Relaxed structures: SrAl2C2

In SrAl2C2, every Sr atom was replaced by Ca or Ba. Each began in the structure of SrAl2C2, and the atoms and the lattice relaxed within its symmetry.

SrAl2C2 (P-3m1), relaxed in r2SCAN+D3(BJ) (GPAW):
{"group": "P-3m1", "cell": {"a": 3.507, "c": 6.566}, "sites": [["Al", "2d", "1/3", "2/3", 0.3729], ["C", "2d", "1/3", "2/3", 0.6993], ["Sr", "1a", 0, 0, 0]]}

CaAl2C2 (P-3m1), relaxed in r2SCAN+D3(BJ) (GPAW):
{"group": "P-3m1", "cell": {"a": 3.45, "c": 6.228}, "sites": [["Al", "2d", "1/3", "2/3", 0.3647], ["C", "2d", "1/3", "2/3", 0.7115], ["Ca", "1a", 0, 0, 0]]}

BaAl2C2 (P-3m1), relaxed in r2SCAN+D3(BJ) (GPAW):
{"group": "P-3m1", "cell": {"a": 3.548, "c": 6.986}, "sites": [["Al", "2d", "1/3", "2/3", 0.3799], ["Ba", "1a", 0, 0, 0], ["C", "2d", "1/3", "2/3", 0.6855]]}

BaAl2C2 (P-3m1), held on the lattice of SrAl2C2, relaxed in r2SCAN+D3(BJ) (GPAW):
{"group": "P-3m1", "cell": {"a": 3.507, "c": 6.566}, "sites": [["Al", "2d", "1/3", "2/3", 0.378], ["Ba", "1a", 0, 0, 0], ["C", "2d", "1/3", "2/3", 0.6904]]}
